Relaxed structures: Fd-3m ZrW2(100) on Pnma Ir3Si4(100)

3 cells of ZrW2(100) on 4 of Ir3Si4(100), with [001] along [010]; the film is strained by +1.5% and −2.9% in the plane and +0.8% along its normal. The learned potential PET-MAD placed the film on the substrate, for up to three pairs of terminations. DFT then relaxed up to 6 Å on each side of the interface, with the rest of the substrate held and the rest of the film rigid, and the same atoms of each slab alone.

The interface (48 Ir, 64 Si, 42 W and 21 Zr atoms), relaxed in r2SCAN+rVV10:
175
Lattice="-7.382 0 0 -3.691 -11.5802 0 0 0 44.8" pbc="T T F"
Si -8.304 -9.004 6.896
Si -4.613 -9.004 6.896
Si -8.304 -3.214 6.896
Si -4.613 -3.214 6.896
Ir -10.151 -10.393 7.235
Ir -6.46 -10.393 7.235
Ir -6.46 -4.603 7.235
Ir -2.769 -4.603 7.235
Ir -8.306 -7.034 8.291
Ir -4.615 -7.034 8.291
Ir -4.615 -1.244 8.291
Ir -0.924 -1.244 8.291
Si -6.46 -8.523 8.63
Si -2.769 -8.523 8.63
Si -6.461 -2.733 8.63
Si -2.77 -2.733 8.63
Si -10.149 -11.193 9.399
Si -6.458 -11.193 9.399
Si -6.458 -5.402 9.399
Si -2.767 -5.402 9.399
Si -8.303 -8.045 10.399
Si -4.612 -8.045 10.399
Si -4.612 -2.255 10.399
Si -0.922 -2.255 10.399
Ir -8.307 -11.571 11.021
Ir -4.616 -11.571 11.021
Ir -10.151 -9.324 10.983
Ir -6.46 -9.324 10.983
Ir -8.307 -5.781 11.021
Ir -4.616 -5.781 11.021
Ir -6.46 -3.534 10.983
Ir -2.769 -3.534 10.983
Si -6.459 -7.044 12.027
Si -2.768 -7.044 12.027
Si -6.459 -1.254 12.027
Si -2.768 -1.254 12.027
Si -8.305 -9.939 12.78
Si -4.614 -9.939 12.78
Si -8.305 -4.149 12.78
Si -4.614 -4.149 12.78
Ir -6.459 -8.687 13.796
Ir -2.768 -8.687 13.796
Ir -8.305 -6.41 13.837
Ir -4.614 -6.41 13.837
Ir -6.459 -2.897 13.796
Ir -2.768 -2.897 13.796
Ir -4.614 -0.62 13.837
Ir -0.923 -0.62 13.837
Si -10.15 -10.934 14.409
Si -6.459 -10.934 14.409
Si -6.459 -5.144 14.409
Si -2.768 -5.144 14.409
Si -8.305 -8.238 15.407
Si -4.614 -8.238 15.407
Si -4.614 -2.448 15.407
Si -0.923 -2.448 15.407
Si -8.305 -11.428 16.181
Si -4.614 -11.428 16.181
Si -8.305 -5.638 16.181
Si -4.614 -5.638 16.181
Ir -10.15 -9.816 16.526
Ir -6.459 -9.816 16.526
Ir -6.459 -4.026 16.526
Ir -2.768 -4.026 16.526
Ir -8.305 -7.555 17.71
Ir -4.614 -7.555 17.71
Ir -4.614 -1.764 17.71
Ir -0.923 -1.764 17.71
Si -6.459 -5.942 18.055
Si -2.768 -5.942 18.055
Si -6.459 -0.152 18.055
Si -2.768 -0.152 18.055
Si -10.15 -9.132 18.83
Si -6.459 -9.132 18.83
Si -6.459 -3.342 18.83
Si -2.768 -3.342 18.83
Si -8.306 -6.46 19.833
Si -4.622 -6.455 19.834
Si -0.912 -0.634 19.844
Si -4.618 -0.646 19.855
Ir -4.619 -8.722 20.342
Ir -10.146 -10.97 20.416
Ir -6.46 -10.975 20.442
Ir -6.47 -5.173 20.359
Ir -2.773 -5.183 20.413
Ir -8.301 -2.887 20.38
Ir -4.618 -2.892 20.439
Ir -8.287 -8.709 20.498
Si -2.739 -7.467 21.412
Si -6.491 -7.425 21.453
Si -2.762 -1.632 21.472
Si -6.456 -1.597 21.59
Si -8.311 -4.456 22.148
Si -4.547 -10.379 22.231
Si -4.6 -4.529 22.18
Si -8.174 -10.326 22.399
Ir -4.632 -7.971 22.971
Ir -6.527 -5.652 23.169
Ir -1.036 -2.29 23.203
Ir -9.989 -11.473 23.328
Ir -2.538 -5.879 23.253
Ir -4.515 -2.234 23.267
Ir -2.66 -0.015 23.344
Ir -8.173 -8.074 23.396
Si -10.229 -9.178 23.739
Si -6.514 -3.388 23.783
Si -2.8 -3.725 23.929
Si -6.292 -9.293 24.018
Si -4.532 -6.089 24.359
Si -9.094 -7.087 25.393
Si -5.293 -10.995 25.479
W -8.152 -4.218 25.493
Si -4.945 -2.965 25.52
W -4.44 -0.322 25.546
W -2.451 -2.025 25.593
W -4.577 -8.233 25.767
W -6.451 -6.396 25.774
W -9.904 -10.138 25.913
Zr -7.153 -1.329 26.626
Zr -7.268 -9.088 26.735
Zr -3.513 -5.145 26.66
W -6.315 -4.226 27.504
W -8.182 -6.117 27.641
W -2.642 -8.077 27.684
W -4.401 -2.207 27.736
W -2.614 -0.348 27.676
W -4.449 -10.025 27.754
Zr -1.675 -3.222 28.526
Zr -9.073 -10.989 28.62
Zr -5.411 -7.097 28.581
W -2.637 -6.125 29.542
W -4.479 -4.211 29.537
W -6.325 -2.298 29.533
W -6.325 -10.003 29.59
W -8.168 -8.067 29.573
W -0.764 -0.376 29.577
Zr -3.545 -9.032 30.532
Zr -7.242 -5.168 30.488
Zr -3.549 -1.332 30.527
W -8.165 -10.005 31.481
W -6.32 -8.074 31.481
W -4.474 -6.144 31.481
W -2.629 -4.214 31.481
W -0.783 -2.284 31.481
W -6.32 -0.354 31.481
Zr -5.396 -10.969 32.439
Zr -9.087 -7.109 32.439
Zr -5.396 -3.248 32.439
W -10.003 -10.009 33.4
W -4.476 -8.07 33.398
W -6.312 -6.149 33.4
W -8.167 -4.21 33.398
W -2.621 -2.289 33.4
W -4.476 -0.349 33.398
Zr -7.241 -9.042 34.362
Zr -3.55 -5.181 34.362
Zr -7.241 -1.321 34.362
W -4.473 -9.996 35.314
W -2.622 -8.078 35.309
W -8.164 -6.136 35.314
W -6.313 -4.217 35.309
W -4.473 -2.276 35.314
W -2.622 -0.357 35.309
Zr -9.081 -10.971 36.261
Zr -5.39 -7.111 36.261
Zr -1.699 -3.251 36.261
W -6.305 -9.987 37.19
W -8.157 -8.089 37.188
W -2.614 -6.127 37.19
W -4.466 -4.229 37.188
W -6.305 -2.267 37.19
W -0.775 -0.369 37.188
Zr -3.535 -9.027 37.95
Zr -7.226 -5.167 37.95
Zr -3.535 -1.307 37.95

The strained slab of Fd-3m ZrW2(100) alone (42 W and 21 Zr atoms), relaxed in r2SCAN+rVV10:
63
Lattice="-7.382 0 0 -3.691 -11.5802 0 0 0 25.6" pbc="T T F"
W -9.908 -10.105 6.77
W -4.501 -8.068 6.766
W -6.217 -6.247 6.767
W -8.191 -4.21 6.769
W -2.527 -2.383 6.767
W -4.5 -0.351 6.766
Zr -7.205 -9.087 7.56
Zr -3.514 -5.225 7.56
Zr -7.205 -1.366 7.56
W -4.446 -10.053 8.501
W -9.964 -8.119 8.5
W -8.136 -6.193 8.501
W -6.273 -4.259 8.501
W -4.446 -2.333 8.501
W -2.582 -0.399 8.501
Zr -9.05 -11.017 9.489
Zr -5.359 -7.157 9.489
Zr -1.668 -3.296 9.489
W -6.284 -10.05 10.426
W -8.125 -8.123 10.426
W -2.593 -6.19 10.426
W -4.434 -4.262 10.426
W -6.284 -2.33 10.426
W -0.743 -0.402 10.426
Zr -3.513 -9.086 11.394
Zr -7.204 -5.226 11.394
Zr -3.513 -1.366 11.394
W -8.127 -10.052 12.354
W -6.282 -8.121 12.354
W -4.436 -6.192 12.354
W -2.591 -4.261 12.354
W -0.745 -2.332 12.354
W -6.282 -0.401 12.354
Zr -5.358 -11.016 13.311
Zr -9.049 -7.156 13.311
Zr -5.358 -3.296 13.311
W -9.966 -10.056 14.272
W -4.438 -8.117 14.271
W -6.274 -6.196 14.272
W -8.129 -4.257 14.271
W -2.583 -2.336 14.272
W -4.438 -0.397 14.271
Zr -7.203 -9.089 15.235
Zr -3.512 -5.229 15.235
Zr -7.203 -1.369 15.235
W -4.435 -10.044 16.187
W -9.966 -8.125 16.182
W -8.126 -6.184 16.187
W -6.275 -4.265 16.182
W -4.435 -2.324 16.187
W -2.584 -0.405 16.182
Zr -9.043 -11.019 17.134
Zr -5.352 -7.159 17.134
Zr -1.661 -3.299 17.134
W -6.267 -10.034 18.063
W -8.119 -8.137 18.06
W -2.576 -6.174 18.063
W -4.428 -4.277 18.06
W -6.267 -2.314 18.063
W -0.737 -0.417 18.06
Zr -3.497 -9.075 18.822
Zr -7.188 -5.215 18.822
Zr -3.497 -1.355 18.822

The interface (48 Ir, 64 Si, 42 W and 21 Zr atoms), relaxed in r2SCAN+rVV10:
175
Lattice="-7.382 0 0 -3.691 -11.5802 0 0 0 44.8" pbc="T T F"
Si -10.154 -11.129 6.841
Si -6.463 -11.129 6.841
Si -6.463 -5.339 6.841
Si -2.772 -5.339 6.841
Si -8.308 -8.124 7.75
Si -4.617 -8.124 7.75
Si -4.617 -2.334 7.75
Si -0.926 -2.334 7.75
Ir -8.309 -5.838 8.324
Ir -4.618 -5.838 8.324
Ir -4.618 -0.048 8.324
Ir -0.927 -0.048 8.324
Ir -10.155 -9.378 8.4
Ir -6.464 -9.378 8.4
Ir -6.464 -3.588 8.4
Ir -2.773 -3.588 8.4
Si -6.463 -7.09 9.335
Si -2.772 -7.09 9.335
Si -6.463 -1.299 9.335
Si -2.773 -1.299 9.335
Si -8.308 -9.938 10.119
Si -4.617 -9.938 10.119
Si -8.308 -4.148 10.119
Si -4.617 -4.148 10.119
Ir -6.464 -8.667 11.181
Ir -2.773 -8.667 11.181
Ir -8.307 -6.411 11.174
Ir -4.616 -6.411 11.174
Ir -6.464 -2.877 11.181
Ir -2.773 -2.877 11.181
Ir -4.616 -0.621 11.174
Ir -0.925 -0.621 11.174
Si -10.152 -10.936 11.743
Si -6.461 -10.936 11.743
Si -6.461 -5.146 11.743
Si -2.77 -5.146 11.743
Si -8.305 -8.238 12.751
Si -4.614 -8.238 12.751
Si -4.614 -2.448 12.751
Si -0.923 -2.448 12.751
Si -8.305 -11.428 13.526
Si -4.614 -11.428 13.526
Si -8.305 -5.638 13.526
Si -4.614 -5.638 13.526
Ir -10.15 -9.816 13.87
Ir -6.459 -9.816 13.87
Ir -6.459 -4.026 13.87
Ir -2.768 -4.026 13.87
Ir -8.305 -7.555 15.055
Ir -4.614 -7.555 15.055
Ir -4.614 -1.764 15.055
Ir -0.923 -1.764 15.055
Si -6.459 -5.942 15.4
Si -2.768 -5.942 15.4
Si -6.459 -0.152 15.4
Si -2.768 -0.152 15.4
Si -10.15 -9.132 16.174
Si -6.459 -9.132 16.174
Si -6.459 -3.342 16.174
Si -2.768 -3.342 16.174
Si -8.305 -6.436 17.172
Si -4.614 -6.436 17.172
Si -4.614 -0.646 17.172
Si -0.923 -0.646 17.172
Ir -10.15 -10.96 17.744
Ir -6.459 -10.96 17.744
Ir -6.459 -5.17 17.744
Ir -2.768 -5.17 17.744
Ir -8.305 -8.683 17.785
Ir -4.614 -8.683 17.785
Ir -4.614 -2.893 17.785
Ir -0.923 -2.893 17.785
Si -6.459 -7.431 18.801
Si -2.768 -7.431 18.801
Si -6.459 -1.641 18.801
Si -2.768 -1.641 18.801
Si -8.268 -10.331 19.586
Si -4.656 -10.333 19.577
Si -8.293 -4.49 19.578
Si -4.627 -4.491 19.591
Ir -10.158 -11.567 20.512
Ir -2.76 -5.768 20.53
Ir -8.306 -8.06 20.594
Ir -4.652 -8.067 20.573
Ir -6.487 -5.773 20.6
Ir -0.904 -2.275 20.6
Ir -2.761 -0.041 20.627
Ir -4.625 -2.259 20.657
Si -10.168 -9.319 21.137
Si -6.476 -9.376 21.311
Si -6.439 -3.521 21.305
Si -2.761 -3.521 21.263
Si -4.576 -6.14 22.028
Si -8.36 -6.184 22.139
Si -0.79 -0.466 22.232
Si -4.754 -0.37 22.239
Si -8.448 -8.744 22.94
Si -4.498 -8.743 22.935
Si -8.28 -3.059 23.023
Si -4.468 -2.992 23.148
Ir -10.116 -10.499 23.233
Ir -6.319 -4.581 23.419
Ir -2.701 -4.601 23.351
Ir -2.853 -1.042 23.363
Ir -6.443 -9.919 23.64
Ir -4.396 -6.701 24.221
Si -6.56 -7.782 24.261
Ir -8.595 -6.685 24.424
Ir -7.512 -1.309 24.418
Si -2.718 -8.338 24.948
Si -5.742 -11.505 25.444
Si -5.853 -3.245 25.423
W -4.899 -0.716 25.473
W -8.311 -4.23 25.593
W -2.894 -2.557 25.577
W -10.433 -10.589 25.863
W -6.435 -6.179 25.965
W -4.979 -8.529 26.076
Zr -7.663 -9.364 26.659
Zr -3.672 -5.412 26.652
Zr -7.594 -1.649 27.019
W -8.478 -6.381 27.642
W -2.947 -8.416 27.734
W -4.735 -2.564 27.671
W -3 -0.682 27.701
W -4.841 -10.365 27.81
W -6.62 -4.439 27.77
Zr -9.386 -11.299 28.662
Zr -5.727 -7.382 28.684
Zr -2.024 -3.548 28.653
W -6.676 -10.301 29.643
W -8.483 -8.368 29.615
W -2.925 -6.441 29.6
W -4.748 -4.506 29.631
W -6.604 -2.573 29.665
W -1.124 -0.658 29.674
Zr -3.858 -9.328 30.596
Zr -7.56 -5.475 30.597
Zr -3.862 -1.621 30.592
W -8.476 -10.301 31.56
W -6.631 -8.37 31.56
W -4.785 -6.441 31.56
W -2.94 -4.51 31.56
W -1.094 -2.581 31.56
W -6.631 -0.65 31.56
Zr -5.707 -11.265 32.518
Zr -9.398 -7.405 32.518
Zr -5.707 -3.545 32.518
W -10.315 -10.305 33.479
W -4.787 -8.366 33.477
W -6.623 -6.445 33.479
W -8.478 -4.506 33.477
W -2.933 -2.585 33.479
W -4.787 -0.646 33.477
Zr -7.552 -9.338 34.441
Zr -3.861 -5.478 34.441
Zr -7.552 -1.618 34.441
W -4.784 -10.293 35.393
W -2.933 -8.374 35.388
W -8.475 -6.432 35.393
W -6.624 -4.514 35.388
W -4.784 -2.572 35.393
W -2.933 -0.654 35.388
Zr -9.392 -11.268 36.34
Zr -5.701 -7.408 36.34
Zr -2.01 -3.548 36.34
W -6.617 -10.283 37.269
W -8.468 -8.386 37.267
W -2.925 -6.423 37.269
W -4.777 -4.526 37.267
W -6.617 -2.563 37.269
W -1.086 -0.666 37.267
Zr -3.846 -9.324 38.029
Zr -7.537 -5.463 38.029
Zr -3.846 -1.603 38.029

The interface (48 Ir, 64 Si, 42 W and 21 Zr atoms), relaxed in r2SCAN+rVV10:
175
Lattice="-7.382 0 0 -3.691 -11.5802 0 0 0 44.8" pbc="T T F"
Si -8.304 -9.004 6.915
Si -4.613 -9.004 6.915
Si -8.304 -3.214 6.915
Si -4.613 -3.214 6.915
Ir -10.151 -10.393 7.254
Ir -6.46 -10.393 7.254
Ir -6.46 -4.603 7.254
Ir -2.769 -4.603 7.254
Ir -8.306 -7.034 8.31
Ir -4.615 -7.034 8.31
Ir -4.615 -1.244 8.31
Ir -0.924 -1.244 8.31
Si -6.46 -8.523 8.649
Si -2.769 -8.523 8.649
Si -6.461 -2.733 8.649
Si -2.77 -2.733 8.649
Si -10.149 -11.193 9.418
Si -6.458 -11.193 9.418
Si -6.458 -5.402 9.418
Si -2.767 -5.402 9.418
Si -8.303 -8.045 10.418
Si -4.612 -8.045 10.418
Si -4.612 -2.255 10.418
Si -0.922 -2.255 10.418
Ir -8.307 -11.571 11.04
Ir -4.616 -11.571 11.04
Ir -10.151 -9.324 11.002
Ir -6.46 -9.324 11.002
Ir -8.307 -5.781 11.04
Ir -4.616 -5.781 11.04
Ir -6.46 -3.534 11.002
Ir -2.769 -3.534 11.002
Si -6.459 -7.044 12.046
Si -2.768 -7.044 12.046
Si -6.459 -1.254 12.046
Si -2.768 -1.254 12.046
Si -8.305 -9.939 12.799
Si -4.614 -9.939 12.799
Si -8.305 -4.149 12.799
Si -4.614 -4.149 12.799
Ir -6.459 -8.687 13.815
Ir -2.768 -8.687 13.815
Ir -6.459 -2.897 13.815
Ir -2.768 -2.897 13.815
Ir -8.305 -6.41 13.856
Ir -4.614 -6.41 13.856
Ir -4.614 -0.62 13.856
Ir -0.923 -0.62 13.856
Si -10.15 -10.934 14.428
Si -6.459 -10.934 14.428
Si -6.459 -5.144 14.428
Si -2.768 -5.144 14.428
Si -8.305 -8.238 15.426
Si -4.614 -8.238 15.426
Si -4.614 -2.448 15.426
Si -0.923 -2.448 15.426
Si -8.305 -11.428 16.2
Si -4.614 -11.428 16.2
Si -8.305 -5.638 16.2
Si -4.614 -5.638 16.2
Ir -10.15 -9.816 16.545
Ir -6.459 -9.816 16.545
Ir -6.459 -4.026 16.545
Ir -2.768 -4.026 16.545
Ir -8.305 -7.555 17.729
Ir -4.614 -7.555 17.729
Ir -4.614 -1.764 17.729
Ir -0.923 -1.764 17.729
Si -6.459 -5.942 18.074
Si -2.768 -5.942 18.074
Si -6.459 -0.152 18.074
Si -2.768 -0.152 18.074
Si -10.15 -9.132 18.849
Si -6.459 -9.132 18.849
Si -6.459 -3.342 18.849
Si -2.768 -3.342 18.849
Si -4.631 -0.641 19.846
Si -8.302 -6.439 19.903
Si -4.603 -6.446 19.877
Si -0.896 -0.67 19.865
Ir -10.143 -10.954 20.38
Ir -6.453 -10.982 20.407
Ir -4.615 -8.688 20.437
Ir -6.438 -5.172 20.45
Ir -2.777 -5.17 20.383
Ir -4.633 -2.907 20.398
Ir -8.295 -8.703 20.485
Ir -8.269 -2.929 20.477
Si -2.781 -1.648 21.326
Si -6.455 -7.44 21.53
Si -6.452 -1.661 21.495
Si -2.738 -7.428 21.592
Si -4.607 -10.272 22.232
Si -4.531 -4.524 22.232
Si -8.356 -10.334 22.35
Si -7.868 -4.178 22.471
Ir -2.441 -5.511 23.137
Ir -10.247 -11.536 23.15
Ir -4.616 -8.062 23.246
Ir -4.57 -2.224 23.17
Ir -2.714 -0.084 23.216
Ir -8.228 -8.066 23.275
Ir -6.359 -5.796 23.347
Si -2.416 -3.11 23.404
Si -6.525 -9.491 24.013
Ir -7.814 -2.176 24.226
Si -10.177 -9.248 24.296
Si -5.928 -3.671 24.421
Si -4.268 -5.967 24.525
Si -4.655 -11.261 24.834
Si -8.362 -6.42 25.013
Si -3.469 -1.444 25.163
Zr -5.824 -0.179 25.747
Zr -5.924 -7.747 25.798
Zr -2.422 -4.091 25.89
W -8.674 -8.841 26.342
W -6.775 -10.782 26.408
W -3.167 -7.041 26.635
W -5.171 -4.954 26.642
W -6.937 -3.102 26.668
W -1.364 -1.228 26.692
Zr -4.063 -9.877 27.522
Zr -7.84 -5.978 27.673
Zr -4.144 -2.144 27.7
W -8.692 -10.776 28.443
W -6.872 -8.903 28.452
W -5.02 -6.981 28.523
W -6.855 -1.155 28.534
W -3.222 -5.052 28.552
W -1.363 -3.1 28.591
Zr -9.634 -7.951 29.427
Zr -2.266 -0.178 29.446
Zr -5.961 -4.075 29.508
W -10.56 -10.805 30.42
W -5.026 -8.907 30.415
W -6.873 -6.979 30.434
W -5.028 -1.147 30.445
W -8.728 -5.044 30.465
W -3.195 -3.105 30.461
Zr -7.797 -9.857 31.399
Zr -4.106 -5.997 31.399
Zr -7.797 -2.137 31.399
W -5.029 -10.822 32.357
W -3.184 -8.891 32.357
W -8.72 -6.962 32.357
W -6.875 -5.031 32.357
W -5.029 -3.102 32.357
W -3.184 -1.171 32.357
Zr -5.95 -7.928 33.326
Zr -2.259 -4.068 33.326
Zr -5.95 -0.208 33.326
W -6.872 -10.825 34.285
W -8.718 -8.891 34.282
W -3.18 -6.965 34.285
W -5.027 -5.031 34.282
W -6.871 -3.105 34.285
W -1.336 -1.171 34.282
Zr -4.103 -9.86 35.236
Zr -7.794 -6 35.236
Zr -4.103 -2.14 35.236
W -8.712 -10.819 36.2
W -6.876 -8.895 36.193
W -5.021 -6.959 36.2
W -3.185 -5.035 36.193
W -1.33 -3.099 36.2
W -6.876 -1.175 36.193
Zr -9.638 -7.926 37.104
Zr -5.947 -4.066 37.104
Zr -2.256 -0.205 37.104
W -10.592 -10.743 37.933
W -4.989 -8.982 37.929
W -6.901 -6.883 37.933
W -8.68 -5.122 37.929
W -3.21 -3.023 37.933
W -4.989 -1.262 37.929

The strained slab of Fd-3m ZrW2(100) alone (42 W and 21 Zr atoms), relaxed in r2SCAN+rVV10:
63
Lattice="-7.382 0 0 -3.691 -11.5802 0 0 0 25.6" pbc="T T F"
Zr -5.85 -7.924 6.766
Zr -2.159 -4.064 6.766
Zr -5.85 -0.204 6.766
W -6.758 -10.844 7.534
W -8.628 -8.871 7.532
W -3.067 -6.983 7.534
W -4.937 -5.011 7.532
W -6.758 -3.123 7.534
W -1.246 -1.151 7.532
Zr -4.004 -9.856 8.489
Zr -7.695 -5.996 8.489
Zr -4.004 -2.136 8.489
W -8.616 -10.82 9.408
W -6.774 -8.891 9.408
W -4.925 -6.96 9.408
W -3.083 -5.031 9.408
W -1.234 -3.1 9.408
W -6.774 -1.171 9.408
Zr -9.541 -7.926 10.352
Zr -5.85 -4.066 10.352
Zr -2.159 -0.206 10.352
W -10.463 -10.824 11.328
W -4.926 -8.888 11.328
W -6.772 -6.964 11.328
W -8.617 -5.028 11.328
W -3.081 -3.104 11.328
W -4.926 -1.168 11.328
Zr -7.695 -9.857 12.288
Zr -4.004 -5.997 12.288
Zr -7.695 -2.137 12.288
W -4.926 -10.822 13.245
W -3.082 -8.891 13.245
W -8.617 -6.962 13.245
W -6.773 -5.031 13.245
W -4.926 -3.102 13.245
W -3.082 -1.171 13.245
Zr -5.848 -7.928 14.215
Zr -2.157 -4.068 14.215
Zr -5.848 -0.208 14.215
W -6.769 -10.825 15.174
W -8.616 -8.89 15.171
W -3.078 -6.965 15.174
W -4.925 -5.03 15.171
W -6.769 -3.105 15.174
W -1.234 -1.17 15.171
Zr -4.001 -9.859 16.125
Zr -7.692 -5.999 16.125
Zr -4.001 -2.139 16.125
W -8.61 -10.818 17.088
W -6.774 -8.894 17.081
W -4.919 -6.958 17.088
W -3.083 -5.034 17.081
W -1.228 -3.098 17.088
W -6.774 -1.174 17.081
Zr -9.536 -7.925 17.993
Zr -5.845 -4.065 17.993
Zr -2.154 -0.205 17.993
W -10.49 -10.742 18.822
W -4.887 -8.981 18.817
W -6.799 -6.882 18.822
W -8.578 -5.121 18.817
W -3.108 -3.022 18.822
W -4.887 -1.261 18.817
